Relaxed structures: P42/mnm SnO2(100) on Pnnm PtO2(110)

4 cells of SnO2(100) on 3 of PtO2(110), with [001] along [1-10]; the film is strained by −0.4% and −0.4% in the plane and +0.5% along its normal. The learned potential PET-MAD placed the film on the substrate, for up to three pairs of terminations. DFT then relaxed up to 6 Å on each side of the interface, with the rest of the substrate held and the rest of the film rigid, and the same atoms of each slab alone.

The interface (148 O, 42 Pt and 32 Sn atoms), relaxed in r2SCAN+rVV10:
222
Lattice="0 6.3826 0 -9.463 0 0 0 0 56" pbc="T T F"
O -6.312 3.169 7.323
O -3.157 3.169 7.323
O -0.003 3.169 7.323
O -7.887 5.237 8.244
O -4.733 5.237 8.244
O -1.579 5.237 8.244
Pt -6.312 0.066 8.519
Pt -3.157 0.066 8.519
Pt -0.003 0.066 8.519
O -7.889 1.287 8.528
O -4.735 1.287 8.528
O -1.58 1.287 8.528
Pt -7.889 3.268 8.521
Pt -4.735 3.268 8.521
Pt -1.58 3.268 8.521
O -6.311 3.429 9.776
O -3.157 3.429 9.776
O -0.003 3.429 9.776
O -6.309 6.037 10.515
O -3.154 6.037 10.515
O 0 6.037 10.515
O -7.886 1.908 11.41
O -4.732 1.908 11.41
O -1.578 1.908 11.41
Pt -6.309 3.126 11.73
Pt -3.155 3.126 11.73
Pt -0.001 3.126 11.73
Pt -7.886 6.321 11.732
Pt -4.732 6.321 11.732
Pt -1.578 6.321 11.732
O -7.887 4.341 12.039
O -4.733 4.341 12.039
O -1.579 4.341 12.039
O -6.309 0.242 12.943
O -3.154 0.242 12.943
O 0 0.242 12.943
O -6.309 2.8 13.713
O -3.154 2.8 13.713
O 0 2.8 13.713
O -7.886 5.104 14.605
O -4.731 5.104 14.605
O -1.577 5.104 14.605
Pt -7.886 3.125 14.924
Pt -4.731 3.125 14.924
Pt -1.577 3.125 14.924
Pt -6.309 6.316 14.924
Pt -3.154 6.316 14.924
Pt 0 6.316 14.924
O -7.886 1.146 15.242
O -4.731 1.146 15.242
O -1.577 1.146 15.242
O -6.309 3.45 16.135
O -3.154 3.45 16.135
O 0 3.45 16.135
O -6.309 6.008 16.904
O -3.154 6.008 16.904
O 0 6.008 16.904
O -7.886 1.929 17.796
O -4.731 1.929 17.796
O -1.577 1.929 17.796
Pt -6.309 3.142 18.115
Pt -3.154 3.142 18.115
Pt 0 3.142 18.115
Pt -7.886 6.333 18.115
Pt -4.731 6.333 18.115
Pt -1.577 6.333 18.115
O -7.886 4.354 18.434
O -4.731 4.354 18.434
O -1.577 4.354 18.434
O -6.309 0.276 19.326
O -3.154 0.276 19.326
O 0 0.276 19.326
O -6.309 2.833 20.095
O -3.154 2.833 20.095
O 0 2.833 20.095
O -7.886 5.137 20.987
O -4.731 5.137 20.987
O -1.577 5.137 20.987
Pt -7.886 3.158 21.306
Pt -4.731 3.158 21.306
Pt -1.577 3.158 21.306
Pt -6.309 6.349 21.306
Pt -3.154 6.349 21.306
Pt 0 6.349 21.306
O -7.886 1.179 21.625
O -4.731 1.179 21.625
O -1.577 1.179 21.625
O -6.309 3.483 22.517
O -3.154 3.483 22.517
O 0 3.483 22.517
O -6.309 6.041 23.286
O -3.154 6.041 23.286
O 0 6.041 23.286
O -7.896 1.934 24.187
O -4.728 1.935 24.182
O -1.577 1.94 24.175
Pt -6.312 3.141 24.466
Pt -3.146 3.15 24.495
Pt -0.013 3.147 24.498
Pt -7.886 6.341 24.512
Pt -4.739 6.34 24.501
Pt -1.57 6.349 24.494
O -7.889 4.355 24.799
O -4.734 4.353 24.771
O -1.578 4.368 24.787
O -9.445 0.289 25.726
O -6.33 0.273 25.75
O -3.15 0.304 25.66
O -6.298 2.774 26.384
O -3.111 2.834 26.485
O -0.06 2.793 26.475
O -4.689 5.17 27.228
O -1.576 5.143 27.318
O -7.877 5.156 27.323
Pt -7.859 3.173 27.584
Pt -4.747 3.213 27.585
Pt -3.128 6.378 27.644
Pt -1.584 3.192 27.721
Pt -0.012 6.324 27.713
Pt -6.23 6.312 27.764
O -4.683 1.216 28.033
O -1.597 1.19 28.083
O -7.862 1.169 28.156
O -6.33 3.689 28.626
O -9.338 3.437 28.842
O -3.328 3.572 28.959
O -0.355 5.897 29.674
O -5.572 5.789 29.774
O -5.708 2.34 30.279
O -1.208 2.421 30.6
Sn -4.707 3.998 30.722
Sn -0.037 4.055 30.827
Sn -4.727 0.833 30.989
Sn -9.442 0.937 31.043
O -8.278 2.51 31.631
O -3.628 5.597 31.576
O -8.421 5.624 31.723
O -3.68 2.449 31.776
O -6.03 4.118 32.359
O -1.312 4.179 32.437
O -1.304 0.749 32.537
O -6.056 0.784 32.486
Sn -6.973 2.47 33.218
Sn -2.249 2.466 33.181
Sn -7.078 5.62 33.304
Sn -2.376 5.633 33.35
O -8.027 0.881 34.127
O -3.305 0.874 34.14
O -7.993 4.012 34.163
O -3.276 4.016 34.166
O -5.629 2.452 34.745
O -0.897 2.455 34.725
O -5.637 5.63 34.77
O -0.918 5.632 34.804
Sn -9.423 0.849 35.652
Sn -4.692 0.849 35.652
Sn -9.423 4.041 35.652
Sn -4.692 4.041 35.652
O -8.525 2.45 36.603
O -3.794 2.45 36.603
O -8.525 5.641 36.603
O -3.794 5.641 36.603
O -6.159 0.854 37.092
O -1.428 0.854 37.092
O -6.159 4.045 37.092
O -1.428 4.045 37.092
Sn -7.057 2.445 38.041
Sn -2.326 2.445 38.041
Sn -7.057 5.636 38.041
Sn -2.326 5.636 38.041
O -7.957 0.845 38.989
O -3.226 0.845 38.989
O -7.957 4.036 38.989
O -3.226 4.036 38.989
O -5.592 2.441 39.481
O -0.86 2.441 39.481
O -5.592 5.632 39.481
O -0.86 5.632 39.481
Sn -9.423 0.849 40.429
Sn -4.692 0.849 40.429
Sn -9.423 4.041 40.429
Sn -4.692 4.041 40.429
O -8.525 2.45 41.38
O -3.794 2.45 41.38
O -8.525 5.641 41.38
O -3.794 5.641 41.38
O -6.159 0.854 41.869
O -1.428 0.854 41.869
O -6.159 4.045 41.869
O -1.428 4.045 41.869
Sn -7.057 2.445 42.818
Sn -2.326 2.445 42.818
Sn -7.057 5.636 42.818
Sn -2.326 5.636 42.818
O -7.975 0.85 43.74
O -3.244 0.85 43.74
O -7.975 4.041 43.74
O -3.244 4.041 43.74
O -5.615 2.444 44.285
O -0.883 2.444 44.285
O -5.615 5.635 44.285
O -0.883 5.635 44.285
Sn -9.415 0.848 45.203
Sn -4.684 0.848 45.203
Sn -9.415 4.039 45.203
Sn -4.684 4.039 45.203
O -8.449 2.445 46.091
O -3.718 2.445 46.091
O -8.449 5.636 46.091
O -3.718 5.636 46.091
O -6.009 0.849 46.751
O -1.278 0.849 46.751
O -6.009 4.04 46.751
O -1.278 4.04 46.751
Sn -7.11 2.445 47.616
Sn -2.378 2.445 47.616
Sn -7.11 5.636 47.616
Sn -2.378 5.636 47.616
O -7.711 0.849 48.651
O -2.98 0.849 48.651
O -7.711 4.04 48.651
O -2.98 4.04 48.651

The strained slab of P42/mnm SnO2(100) alone (64 O and 32 Sn atoms), relaxed in r2SCAN+rVV10:
96
Lattice="0 6.3826 0 -9.463 0 0 0 0 32" pbc="T T F"
O -5.365 2.443 6.593
O -0.635 2.443 6.593
O -5.365 5.634 6.593
O -0.635 5.634 6.593
Sn -4.756 0.847 7.626
Sn -0.025 0.848 7.625
Sn -4.756 4.039 7.626
Sn -0.025 4.038 7.625
O -8.381 2.443 8.487
O -3.648 2.443 8.486
O -8.381 5.634 8.487
O -3.648 5.634 8.486
O -6.088 0.847 9.148
O -1.357 0.847 9.147
O -6.088 4.039 9.148
O -1.357 4.039 9.147
Sn -7.059 2.443 10.036
Sn -2.327 2.443 10.036
Sn -7.059 5.634 10.036
Sn -2.327 5.634 10.036
O -7.989 0.848 10.953
O -3.258 0.848 10.953
O -7.989 4.039 10.953
O -3.258 4.039 10.953
O -5.618 2.443 11.494
O -0.886 2.443 11.495
O -5.618 5.634 11.494
O -0.886 5.634 11.495
Sn -9.43 0.847 12.417
Sn -4.699 0.847 12.417
Sn -9.43 4.038 12.417
Sn -4.699 4.038 12.417
O -8.532 2.447 13.368
O -3.801 2.447 13.368
O -8.532 5.639 13.368
O -3.801 5.639 13.368
O -6.166 0.851 13.857
O -1.435 0.851 13.857
O -6.166 4.043 13.857
O -1.435 4.043 13.857
Sn -7.064 2.442 14.806
Sn -2.333 2.442 14.806
Sn -7.064 5.634 14.806
Sn -2.333 5.634 14.806
O -7.964 0.842 15.755
O -3.233 0.842 15.755
O -7.964 4.033 15.755
O -3.233 4.033 15.755
O -5.599 2.438 16.246
O -0.867 2.438 16.246
O -5.599 5.629 16.246
O -0.867 5.629 16.246
Sn -9.43 0.847 17.194
Sn -4.699 0.847 17.194
Sn -9.43 4.038 17.194
Sn -4.699 4.038 17.194
O -8.532 2.447 18.145
O -3.801 2.447 18.145
O -8.532 5.639 18.145
O -3.801 5.639 18.145
O -6.166 0.851 18.634
O -1.435 0.851 18.634
O -6.166 4.043 18.634
O -1.435 4.043 18.634
Sn -7.064 2.442 19.583
Sn -2.333 2.442 19.583
Sn -7.064 5.634 19.583
Sn -2.333 5.634 19.583
O -7.982 0.847 20.505
O -3.251 0.847 20.505
O -7.982 4.038 20.505
O -3.251 4.038 20.505
O -5.622 2.441 21.05
O -0.89 2.441 21.05
O -5.622 5.633 21.05
O -0.89 5.633 21.05
Sn -9.422 0.846 21.968
Sn -4.69 0.846 21.968
Sn -9.422 4.037 21.968
Sn -4.69 4.037 21.968
O -8.456 2.442 22.856
O -3.724 2.442 22.856
O -8.456 5.633 22.856
O -3.724 5.633 22.856
O -6.016 0.846 23.516
O -1.285 0.846 23.516
O -6.016 4.038 23.516
O -1.285 4.038 23.516
Sn -7.117 2.442 24.381
Sn -2.385 2.442 24.381
Sn -7.117 5.633 24.381
Sn -2.385 5.633 24.381
O -7.718 0.846 25.416
O -2.987 0.846 25.416
O -7.718 4.037 25.416
O -2.987 4.037 25.416
